Relaxed structures from a DFT study of the asymmetric 50° grain boundary (1 2 -5)/(-1 1 -4) in Os2Al3-type Ru2Al3

They can include metastable forms and reference structures, such as a clean host or a free molecule. Learned potentials proposed many of the starting structures, and made any amorphous part.

A form of the boundary (156 Al and 104 Ru atoms), relaxed in r2SCAN:
260
Lattice="8.6425 0 -0.0034 3.2257 12.6292 0.0021 -2.5661 5.1534 32.8899" pbc="T T T"
Ru 1.238 0.54 0.64
Al 7.559 1.783 0.64
Ru 5.227 3.009 0.581
Al 9.307 5.529 0.565
Al 4.851 8.09 0.611
Ru 2.512 9.328 0.586
Al 6.596 11.849 0.563
Al 3.094 4.332 0.659
Ru 7.187 6.854 0.658
Al 9.024 10.651 0.667
Al 1.213 2.757 1.815
Ru 3.06 6.564 1.83
Al 7.15 9.077 1.827
Ru 9.003 12.881 1.837
Al 3.647 1.576 1.883
Ru 7.734 4.088 1.915
Al 5.392 5.313 1.863
Al 9.562 7.885 1.888
Ru 5.01 10.406 1.886
Al 11.31 11.639 1.879
Al 4.961 12.637 2.994
Al 5.943 2.568 3.134
Ru 3.587 3.786 3.064
Al 1.448 5.122 3.083
Al 7.689 6.311 3.07
Ru 5.566 7.624 3.136
Al 3.216 8.89 3.083
Ru 9.527 10.111 3.078
Al 7.407 11.446 3.11
Ru 8.266 1.33 3.189
Al 5.533 9.865 4.233
Ru 4.162 1.042 4.297
Al 1.984 2.32 4.347
Al 8.255 3.573 4.347
Al 3.763 6.085 4.332
Ru 1.434 7.355 4.305
Ru 6.1 4.856 4.404
Al 7.956 8.637 4.421
Ru 3.395 11.206 4.425
Al 9.712 12.435 4.394
Ru 1.913 4.566 5.459
Al 6.067 7.035 5.543
Ru 7.883 10.885 5.537
Al 5.744 12.213 5.463
Al 4.289 3.345 5.579
Ru 3.961 8.451 5.579
Al 10.224 9.692 5.559
Al 3.347 13.404 5.62
Al 8.505 5.957 5.676
Ru 6.686 2.145 5.795
Al 8.096 13.193 6.64
Ru 2.449 1.714 6.734
Al 2.174 6.911 6.671
Al 6.331 9.344 6.665
Al 6.675 4.428 6.775
Ru 4.464 5.697 6.834
Al 3.841 10.673 6.786
Ru 8.559 8.166 6.942
Al 0.343 3.135 6.972
Ru 10.34 11.985 7.124
Al 2.604 4.482 7.764
Al 4.583 7.879 7.932
Al 8.457 10.471 8.028
Al 6.067 11.607 8.13
Ru 8.918 5.341 8.171
Al 3.761 13.377 8.264
Al 2.192 9.353 8.441
Al 3.987 2.389 8.518
Al 6.649 1.733 8.558
Al 6.756 6.475 8.564
Ru 5.735 4.12 8.983
Ru 2.585 6.946 9.121
Ru 6.593 8.934 9.064
Ru 8.026 12.701 9.075
Ru 3.866 11.144 9.213
Ru 1.55 2.916 9.287
Al 8.928 7.655 9.899
Al 7.967 3.652 10.143
Al 10.216 11.864 10.083
Al 3.398 4.678 10.159
Al 5.597 13.216 10.172
Al 4.298 8.891 10.253
Ru 5.144 6.547 10.673
Ru 6.212 10.77 10.818
Ru 4.111 2.315 10.909
Ru 1.062 5.334 10.933
Ru 3.195 13.715 10.863
Ru 2.056 9.457 10.985
Al 5.68 4.166 11.471
Al 6.716 8.335 11.486
Al 7.831 12.56 11.531
Al 1.719 2.938 11.843
Al 2.767 7.085 11.786
Al 3.838 11.336 11.832
Al 7.534 5.899 12.029
Al 9.671 14.326 12.04
Al 8.532 10.118 12.079
Ru 3.528 4.712 12.647
Ru 9.029 7.751 12.719
Ru 4.58 8.912 12.674
Ru 5.647 13.134 12.676
Ru 7.985 3.532 12.778
Ru 10.12 11.939 12.77
Al 5.134 6.528 13.209
Al 4.045 2.319 13.337
Al 6.177 10.755 13.29
Al 1.138 5.325 13.591
Al 2.185 9.525 13.633
Al 3.275 13.725 13.585
Al 5.877 4.094 14.106
Al 6.942 8.299 14.103
Al 8.025 12.504 14.139
Ru 1.843 2.891 14.439
Ru 2.938 7.098 14.42
Ru 3.998 11.299 14.453
Ru 7.461 5.924 14.673
Ru 8.522 10.13 14.704
Ru 9.611 14.338 14.702
Al 3.435 4.721 15.114
Al 4.504 8.933 15.132
Al 5.578 13.143 15.13
Al -0.486 3.493 15.493
Al 0.603 7.701 15.46
Al 1.672 11.904 15.497
Al 5.339 6.475 15.916
Al 6.404 10.686 15.963
Al 7.495 14.889 15.965
Ru 1.288 5.28 16.264
Ru 2.363 9.484 16.292
Ru 3.442 13.686 16.285
Ru 5.847 4.105 16.603
Ru 6.926 8.307 16.595
Ru 8.001 12.511 16.624
Al 1.794 2.902 16.923
Al 2.885 7.105 16.925
Al 3.95 11.317 16.971
Al 7.617 5.888 17.39
Al 8.686 10.09 17.428
Al 9.775 14.299 17.395
Al 3.711 4.648 17.757
Al 4.785 8.859 17.756
Al 5.854 13.07 17.774
Ru -0.322 3.453 18.186
Ru 0.767 7.661 18.184
Ru 1.828 11.867 18.215
Ru 5.291 6.492 18.434
Ru 7.446 14.901 18.448
Ru 6.351 10.694 18.467
Al 1.264 5.287 18.749
Al 2.347 9.493 18.785
Al 3.412 13.697 18.782
Al 6.014 4.067 19.302
Al 7.104 8.266 19.255
Al 8.151 12.466 19.296
Al 3.112 7.037 19.597
Al 5.244 15.472 19.551
Al 4.155 11.263 19.678
Ru -0.831 5.852 20.117
Ru 1.304 14.26 20.11
Ru 3.643 4.657 20.211
Ru 4.709 8.879 20.213
Ru 0.26 10.04 20.169
Ru 5.761 13.079 20.24
Al -0.382 3.465 20.847
Al 0.758 7.674 20.808
Al 1.755 11.892 20.858
Al 7.57 14.853 21.045
Al 5.451 6.456 21.055
Al 6.522 10.707 21.101
Al 1.458 5.231 21.357
Al 2.573 9.457 21.401
Al 3.609 13.626 21.417
Ru 7.233 8.335 21.903
Ru 6.094 4.076 22.025
Ru 8.227 12.457 21.954
Ru 5.178 15.476 21.979
Ru 3.077 7.022 22.07
Ru 4.145 11.244 22.214
Al 4.991 8.9 22.635
Al 3.693 4.575 22.715
Al 5.891 13.114 22.728
Al 1.322 14.139 22.744
Al -0.927 5.927 22.804
Al 0.361 10.136 22.989
Ru 7.74 14.875 23.6
Ru 5.423 6.647 23.674
Ru 1.263 5.091 23.813
Ru 2.696 8.857 23.823
Ru 6.704 10.845 23.767
Ru 3.554 13.671 23.904
Al 2.533 11.316 24.323
Al 2.64 16.059 24.329
Al 7.097 8.439 24.447
Al 5.302 15.402 24.369
Al 5.528 4.414 24.624
Ru 0.371 12.45 24.717
Al 3.222 6.185 24.757
Al 0.832 7.32 24.859
Al 4.706 9.912 24.956
Al 6.685 13.309 25.124
Ru -1.051 5.806 25.764
Ru 0.731 9.625 25.945
Al 8.946 14.656 25.915
Al 5.448 7.119 26.101
Ru 4.825 12.095 26.054
Al 2.614 13.363 26.112
Al 1.193 4.598 26.248
Al 2.958 8.448 26.222
Al 7.115 10.88 26.217
Ru 6.84 16.077 26.154
Ru 2.603 15.646 27.092
Al 0.784 11.834 27.212
Al 5.942 4.387 27.267
Al -0.935 8.099 27.328
Ru 5.328 9.34 27.308
Al 3.222 10.756 27.345
Al 5 14.446 27.308
Al 3.545 5.578 27.425
Ru 1.406 6.906 27.35
Ru 7.376 13.225 27.429
Al -0.423 5.357 28.494
Ru 5.894 6.586 28.462
Al 1.333 9.155 28.466
Ru 3.189 12.935 28.484
Al 1.034 14.218 28.54
Al 7.305 15.472 28.54
Ru 7.855 10.436 28.582
Al 5.526 11.706 28.556
Ru 5.127 16.749 28.591
Al 3.756 7.926 28.654
Ru 1.023 16.461 29.699
Al 1.882 6.345 29.777
Ru -0.238 7.68 29.809
Al 6.073 8.901 29.805
Ru 3.723 10.167 29.752
Al 1.6 11.481 29.817
Al 7.841 12.669 29.805
Ru 5.702 14.005 29.824
Al 3.346 15.224 29.753
Al 4.329 5.154 29.893
Al -2.021 6.153 31.009
Ru 4.279 7.386 31.001
Al -0.273 9.907 30.999
Al 3.898 12.479 31.024
Ru 1.555 13.703 30.973
Al 5.642 16.216 31.005
Ru 0.286 4.911 31.05
Al 2.139 8.714 31.06
Ru 6.229 11.227 31.057
Al 8.076 15.034 31.072
Al 0.265 7.14 32.221
Ru 2.102 10.937 32.23
Al 6.196 13.459 32.228
Al 1.73 16.008 32.248
Ru 8.051 17.251 32.248
Al 2.693 5.943 32.325
Ru 6.777 8.463 32.302
Al 4.438 9.702 32.276
Al -0.018 12.262 32.323
Ru 4.062 14.782 32.306

A form of the boundary (156 Al and 104 Ru atoms), relaxed in r2SCAN:
260
Lattice="8.6425 0 -0.0038 3.2257 12.6292 0.0013 1.2529 3.1477 32.9204" pbc="T T T"
Al 2.019 2.38 0.562
Ru 8.523 3.699 0.636
Al 6.2 4.938 0.63
Ru 3.874 6.172 0.587
Al 7.95 8.682 0.564
Al 3.503 11.25 0.625
Ru 9.798 12.48 0.583
Al 4.443 1.181 0.658
Al 10.382 7.489 0.667
Ru 5.838 10.009 0.659
Ru 4.419 3.411 1.835
Al 8.498 5.912 1.822
Ru 10.351 9.719 1.835
Al 5.801 12.236 1.825
Ru 0.432 0.936 1.882
Al 6.727 2.171 1.865
Al 2.292 4.736 1.882
Ru 6.378 7.244 1.913
Al 4.04 8.466 1.878
Al 8.209 11.036 1.888
Al 9.02 3.17 2.991
Ru 4.944 0.638 3.068
Al 2.822 1.974 3.103
Al 4.59 5.721 3.148
Ru 2.227 6.94 3.072
Al 8.736 8.279 3.088
Al 6.336 9.467 3.071
Ru 4.213 10.783 3.133
Al 10.502 12.05 3.081
Ru 6.912 4.487 3.191
Al 4.178 13.025 4.228
Ru 2.793 4.195 4.294
Al 6.897 6.73 4.343
Al 11.052 9.243 4.334
Ru 8.719 10.512 4.308
Ru 7.459 1.734 4.413
Al 5.128 2.952 4.383
Al 9.262 5.467 4.38
Ru 4.744 8.022 4.405
Al 6.597 11.796 4.411
Ru 3.288 1.409 5.52
Al 1.155 2.742 5.453
Ru 9.204 7.726 5.472
Al 4.716 10.2 5.54
Al 8.869 12.854 5.549
Al 2.926 6.498 5.571
Ru 11.25 11.606 5.571
Al 7.39 3.916 5.652
Ru 5.323 5.296 5.736
Al 7.143 9.112 5.68
Al 3.55 3.725 6.633
Al 9.454 10.094 6.68
Al 4.958 12.512 6.66
Al 7.897 1.193 6.778
Ru 9.735 4.841 6.788
Al 5.305 7.56 6.779
Ru 3.112 8.864 6.831
Ru 7.178 11.33 6.927
Al 7.644 6.315 6.973
Ru 5.743 2.427 7.07
Al 9.887 7.696 7.785
Al 3.219 11.059 7.935
Al 3.836 1.013 8.013
Al 1.414 2.164 8.103
Ru 7.57 8.526 8.173
Al 7.608 3.988 8.339
Al 2.696 5.626 8.471
Al 5.421 9.702 8.494
Al 9.456 12.544 8.454
Ru 3.366 3.243 9.036
Ru 4.409 7.373 9.026
Ru 9.883 10.141 9.136
Ru 5.238 12.135 9.07
Ru 7.885 1.721 9.212
Ru 8.892 6.11 9.307
Al 5.062 4.983 9.499
Al 7.576 10.854 9.905
Al 5.593 2.382 10.075
Al 9.634 3.793 10.133
Al 6.695 6.93 10.156
Al 10.715 7.877 10.173
Al 11.594 12.098 10.257
Ru 3.811 9.751 10.681
Ru 1.622 1.348 10.812
Ru 7.189 4.318 10.883
Ru 2.816 5.508 10.898
Ru 8.392 8.555 10.968
Ru 9.354 12.651 11.005
Al 3.275 3.125 11.5
Al 4.37 7.359 11.501
Al 5.37 11.544 11.493
Al 7.906 1.918 11.829
Al 10.088 10.293 11.805
Al 9.013 6.146 11.858
Al 6.206 9.107 12.05
Al 7.191 13.322 12.093
Al 5.094 4.893 12.222
Ru 9.727 3.725 12.659
Ru 2.199 7.909 12.66
Ru 7.689 10.959 12.734
Ru 11.884 12.119 12.689
Ru 5.563 2.494 12.802
Ru 6.661 6.748 12.823
Al 3.802 9.732 13.22
Al 1.61 1.341 13.287
Al 2.686 5.534 13.353
Al 7.367 4.298 13.623
Al 8.449 8.532 13.619
Al 9.491 12.722 13.651
Al 3.475 3.085 14.129
Al 4.542 7.296 14.131
Al 5.6 11.509 14.116
Ru 10.245 10.298 14.432
Ru 8.082 1.877 14.455
Ru 9.156 6.096 14.471
Ru 6.123 9.132 14.692
Ru 7.181 13.339 14.715
Ru 5.055 4.915 14.757
Al 9.663 3.719 15.123
Al 10.744 7.924 15.134
Al 11.81 12.137 15.155
Al 5.761 2.481 15.507
Al 6.828 6.703 15.529
Al 7.901 10.904 15.461
Al 4.001 9.673 15.93
Al 2.921 5.469 15.996
Al 5.067 13.896 15.961
Ru 7.535 4.269 16.31
Ru 8.6 8.48 16.293
Ru 9.663 12.689 16.298
Ru 3.444 3.095 16.622
Ru 4.506 7.304 16.627
Ru 5.571 11.515 16.61
Al 10.185 10.315 16.924
Al 8.039 1.888 16.959
Al 9.106 6.111 16.99
Al 6.279 9.081 17.391
Al 7.346 13.303 17.413
Al 5.206 4.88 17.46
Al 1.296 3.648 17.766
Al 2.363 7.86 17.786
Al 3.443 12.065 17.797
Ru 5.926 2.445 18.205
Ru 6.984 6.653 18.228
Ru 8.052 10.869 18.164
Ru 3.951 9.688 18.449
Ru 2.862 5.486 18.489
Ru 5.025 13.907 18.465
Al 7.507 4.275 18.804
Al 8.565 8.488 18.79
Al 9.632 12.699 18.791
Al 3.616 3.062 19.269
Al 4.657 7.252 19.301
Al 5.739 11.486 19.298
Al 10.421 10.25 19.568
Al 11.497 14.443 19.633
Al 9.305 6.052 19.7
Ru 6.446 9.036 20.097
Ru 7.543 13.291 20.118
Ru 1.223 3.665 20.232
Ru 5.418 4.825 20.187
Ru 10.907 7.875 20.26
Ru 3.38 12.059 20.261
Al 8.012 10.891 20.698
Al 5.916 2.462 20.827
Al 6.901 6.677 20.87
Al 3.018 5.491 21.116
Al 4.094 9.638 21.062
Al 5.201 13.867 21.091
Al 7.737 4.24 21.427
Al 8.736 8.425 21.42
Al 9.831 12.659 21.42
Ru 3.753 3.133 21.915
Ru 4.715 7.23 21.952
Ru 10.291 10.277 22.022
Ru 5.918 11.466 22.038
Ru 11.484 14.437 22.108
Ru 9.296 6.034 22.239
Al 1.513 3.686 22.663
Al 2.392 7.907 22.747
Al 6.411 8.854 22.764
Al 3.473 11.991 22.787
Al 7.513 13.402 22.846
Al 5.531 4.931 23.015
Al 8.044 10.801 23.421
Ru 4.215 9.674 23.613
Ru 5.221 14.063 23.708
Ru 3.224 5.643 23.785
Ru 7.869 3.649 23.85
Ru 8.698 8.411 23.894
Ru 9.741 12.541 23.884
Al 7.685 6.082 24.426
Al 10.41 10.158 24.449
Al 3.651 3.24 24.466
Al 5.499 11.796 24.581
Ru 5.537 7.258 24.747
Al 11.693 13.62 24.817
Al 9.27 14.771 24.907
Al 9.887 4.725 24.986
Al 3.22 8.088 25.136
Ru 7.364 13.357 25.85
Al 5.463 9.469 25.948
Ru 5.929 4.454 25.994
Ru 9.994 6.92 26.089
Al 7.802 8.224 26.141
Ru 3.372 10.943 26.133
Al 5.209 14.591 26.142
Al 3.653 5.691 26.24
Al 8.149 3.273 26.26
Al 9.557 12.059 26.287
Al 5.964 6.672 27.24
Ru 7.784 10.488 27.185
Ru 1.856 4.178 27.349
Al 10.181 9.286 27.349
Al 5.716 11.868 27.268
Al 4.238 2.93 27.371
Al 8.391 5.584 27.38
Ru 3.903 8.058 27.448
Ru 9.819 14.375 27.401
Al 11.951 13.042 27.468
Al 6.509 3.988 28.509
Ru 8.362 7.762 28.516
Al 3.844 10.317 28.541
Al 7.979 12.832 28.537
Ru 5.648 14.05 28.508
Ru 4.387 5.272 28.612
Al 10.698 6.541 28.583
Al 6.209 9.054 28.577
Ru 10.313 11.589 28.626
Al 8.929 2.759 28.692
Ru 6.194 11.297 29.729
Al 2.604 3.734 29.839
Ru 8.893 5.001 29.788
Al 6.77 6.318 29.85
Al 4.371 7.505 29.832
Ru 10.88 8.844 29.848
Al 8.517 10.063 29.772
Al 10.285 13.81 29.817
Al 4.087 12.614 29.929
Ru 8.163 15.146 29.853
Al 4.898 4.748 31.032
Al 9.067 7.318 31.042
Ru 6.729 8.54 31.007
Al 10.815 11.048 31.039
Ru 12.675 14.848 31.038
Al 7.306 3.549 31.095
Ru 2.756 6.065 31.086
Al 4.609 9.872 31.098
Ru 8.687 12.373 31.085
Al 6.38 13.613 31.055
Ru 3.309 3.305 32.337
Al 9.604 4.534 32.296
Ru 7.269 5.775 32.262
Al 2.725 8.296 32.253
Ru 9.233 9.612 32.333
Al 6.907 10.846 32.29
Ru 4.584 12.085 32.284
Al 8.664 14.604 32.262
Al 5.156 7.102 32.357
Al 11.088 13.405 32.359

A form of the boundary (147 Al and 98 Ru atoms), relaxed in r2SCAN:
245
Lattice="8.6425 0 -0.0081 3.2257 12.6292 -0.002 0.7134 -3.5412 31.0319" pbc="T T T"
Al 2.019 2.378 0.565
Ru 8.522 3.697 0.638
Al 6.199 4.937 0.626
Ru 3.875 6.172 0.586
Al 7.951 8.685 0.562
Al 3.503 11.25 0.624
Ru 9.8 12.48 0.582
Al 4.443 1.178 0.66
Al 10.384 7.491 0.666
Ru 5.838 10.012 0.66
Ru 4.419 3.409 1.834
Al 8.496 5.914 1.813
Ru 10.353 9.722 1.833
Al 5.802 12.236 1.83
Ru 0.431 0.934 1.889
Al 6.726 2.168 1.865
Al 2.292 4.736 1.882
Ru 6.379 7.246 1.912
Al 4.043 8.469 1.876
Al 8.209 11.04 1.888
Al 9.02 3.166 2.993
Ru 4.947 0.64 3.075
Al 2.826 1.974 3.112
Al 4.59 5.724 3.134
Ru 2.234 6.945 3.067
Al 8.738 8.281 3.08
Al 6.338 9.468 3.072
Ru 4.214 10.782 3.138
Al 10.504 12.049 3.083
Ru 6.91 4.487 3.186
Al 0.953 0.393 4.236
Ru 2.807 4.2 4.296
Al 9.272 5.477 4.348
Al 6.902 6.731 4.343
Al 11.053 9.243 4.335
Ru 8.723 10.513 4.306
Ru 7.457 1.733 4.423
Al 5.132 2.962 4.39
Ru 4.746 8.013 4.406
Al 6.602 11.794 4.422
Ru 3.302 1.413 5.538
Al 1.163 2.741 5.461
Ru 9.203 7.725 5.458
Al 4.714 10.192 5.544
Al 5.645 0.22 5.558
Al 7.41 3.932 5.619
Al 2.935 6.503 5.581
Ru 11.251 11.607 5.579
Al 7.152 9.115 5.679
Ru 5.334 5.303 5.792
Al 3.517 3.723 6.637
Al 1.751 -0.129 6.667
Ru 9.74 4.87 6.735
Al 9.465 10.071 6.672
Al 7.901 1.198 6.785
Al 5.323 7.583 6.777
Ru 3.113 8.855 6.838
Ru 7.205 11.324 6.944
Al 7.634 6.292 6.97
Ru 5.759 2.513 7.121
Al 9.893 7.642 7.762
Al 11.869 11.041 7.936
Al 3.876 1 8.027
Al 1.484 2.135 8.126
Ru 7.565 8.497 8.173
Al 7.821 3.907 8.263
Al 6.251 -0.118 8.449
Al 2.638 5.552 8.513
Al 5.294 4.889 8.568
Al 5.404 9.635 8.56
Ru 4.385 7.279 8.985
Ru 2.015 -0.537 9.068
Ru 3.442 3.229 9.07
Ru 9.873 10.104 9.123
Ru 7.925 1.672 9.21
Ru 8.841 6.076 9.286
Al 7.575 10.814 9.906
Al 5.632 2.392 10.083
Al 6.617 6.81 10.147
Al 9.659 3.746 10.164
Al 10.689 7.837 10.156
Al 8.362 -0.575 10.261
Ru 3.79 9.709 10.667
Ru 1.63 1.298 10.816
Ru 7.258 4.246 10.861
Ru 2.76 5.474 10.904
Ru 8.352 8.493 10.937
Ru 6.12 -0.013 10.993
Al 2.135 -1.135 11.494
Al 3.254 3.088 11.523
Al 4.328 7.327 11.47
Al 7.898 1.863 11.825
Al 9.005 6.097 11.836
Al 10.053 10.246 11.787
Al 5.095 4.855 12.046
Al 6.187 9.057 12.03
Al 3.956 0.646 12.086
Ru 10.814 7.874 12.644
Ru 8.641 -0.559 12.688
Ru 9.704 3.665 12.665
Ru 7.676 10.91 12.724
Ru 5.544 2.467 12.772
Ru 6.635 6.692 12.782
Al 3.781 9.687 13.19
Al 1.597 1.285 13.279
Al 2.688 5.481 13.323
Al 7.334 4.255 13.6
Al 8.43 8.487 13.612
Al 6.246 0.05 13.66
Al 2.364 -1.172 14.115
Al 3.456 3.032 14.127
Al 4.533 7.256 14.101
Ru 8.055 1.824 14.442
Ru 9.127 6.054 14.431
Ru 10.226 10.258 14.425
Ru 3.952 0.655 14.713
Ru 5.042 4.87 14.704
Ru 6.127 9.082 14.676
Al 9.628 3.676 15.108
Al 10.724 7.878 15.112
Al 8.56 -0.537 15.169
Al 4.663 -1.769 15.516
Al 5.742 2.433 15.509
Al 6.81 6.657 15.524
Al 1.828 1.213 15.92
Al 2.925 5.415 15.925
Al 3.992 9.627 15.864
Ru 7.511 4.221 16.329
Ru 8.6 8.436 16.319
Ru 6.426 0.008 16.357
Ru 2.326 -1.168 16.607
Ru 3.425 3.037 16.602
Ru 4.497 7.267 16.591
Al 8.019 1.835 16.932
Al 9.097 6.059 16.906
Al 10.188 10.263 16.918
Al 4.122 0.603 17.421
Al 5.218 4.835 17.432
Al 6.306 9.041 17.372
Al 9.864 3.61 17.71
Al 8.771 -0.597 17.843
Al 10.955 7.806 17.754
Ru 4.876 -1.819 18.309
Ru 5.917 2.399 18.251
Ru 7.008 6.624 18.261
Ru 3.911 9.649 18.345
Ru 1.739 1.217 18.389
Ru 2.848 5.426 18.367
Al 8.596 8.444 18.947
Al 6.365 0.033 19.003
Al 7.457 4.235 18.987
Al 2.499 -1.155 19.246
Al 3.547 2.994 19.196
Al 4.655 7.228 19.208
Al 9.299 6.002 19.509
Al 10.417 10.226 19.539
Al 8.225 1.764 19.563
Ru 6.433 9.103 20.039
Ru 4.2 0.598 20.096
Ru 9.792 3.616 20.129
Ru 5.295 4.845 20.171
Ru 10.922 7.792 20.217
Ru 8.763 -0.618 20.366
Al 4.19 9.665 20.772
Al 1.863 1.253 20.877
Al 5.935 2.281 20.886
Al 2.893 5.345 20.869
Al 6.92 6.698 20.95
Al 4.978 -1.724 21.127
Ru 3.711 3.015 21.747
Ru 4.627 7.419 21.822
Ru 2.68 -1.014 21.91
Ru 8.167 1.812 22.048
Ru 9.11 5.862 21.963
Ru 10.537 9.627 21.965
Al 7.148 -0.545 22.473
Al 9.915 3.539 22.52
Al 7.258 4.202 22.465
Al 6.301 9.209 22.584
Al 4.732 5.184 22.77
Ru 4.987 0.594 22.86
Al 11.069 6.956 22.907
Al 8.677 8.091 23.006
Al 9.326 -1.95 23.089
Al 2.66 1.448 23.271
Ru 6.794 6.577 23.912
Ru 5.347 -2.234 24.089
Al 4.918 2.799 24.063
Ru 9.44 0.235 24.195
Al 4.652 7.893 24.248
Al 7.23 1.507 24.256
Ru 2.813 4.221 24.298
Al 3.088 -0.981 24.361
Al 9.035 5.367 24.396
Al 10.801 9.22 24.365
Ru 7.219 3.788 25.241
Al 5.4 -0.024 25.354
Al 5.142 5.159 25.414
Ru 1.301 -2.517 25.454
Al 7.838 -1.102 25.489
Al 9.617 2.588 25.452
Ru 9.25 7.678 25.495
Al 6.907 8.87 25.475
Ru 3.35 1.366 25.575
Al 11.389 6.349 25.572
Al 5.95 -2.704 26.611
Ru 7.806 1.077 26.627
Al 7.421 6.129 26.643
Ru 5.095 7.357 26.61
Ru 3.829 -1.422 26.727
Al 1.499 -0.153 26.698
Al 5.65 2.359 26.689
Al 3.281 3.614 26.685
Ru 9.745 4.89 26.737
Al 11.599 8.698 26.797
Ru 5.643 4.604 27.846
Al 2.049 -2.959 27.95
Ru 8.338 -1.692 27.895
Al 7.962 3.367 27.899
Al 9.726 7.117 27.921
Al 6.215 -0.377 27.961
Al 3.815 0.81 27.953
Ru 10.318 2.146 27.965
Al 3.532 5.925 28.04
Ru 7.606 8.451 27.958
Al 4.343 -1.949 29.145
Ru 6.174 1.844 29.121
Ru 12.121 8.157 29.144
Al 6.751 -3.145 29.203
Ru 2.199 -0.631 29.199
Al 8.51 0.621 29.157
Al 4.056 3.177 29.22
Al 10.26 4.355 29.15
Ru 8.134 5.681 29.199
Al 5.827 6.923 29.168
Al 9.049 -2.16 30.409
Ru 6.715 -0.921 30.373
Al 2.169 1.6 30.367
Ru 8.677 2.919 30.447
Al 6.354 4.153 30.406
Ru 4.03 5.394 30.395
Al 8.109 7.912 30.373
Ru 2.753 -3.39 30.451
Al 4.601 0.406 30.471
Al 10.533 6.713 30.467
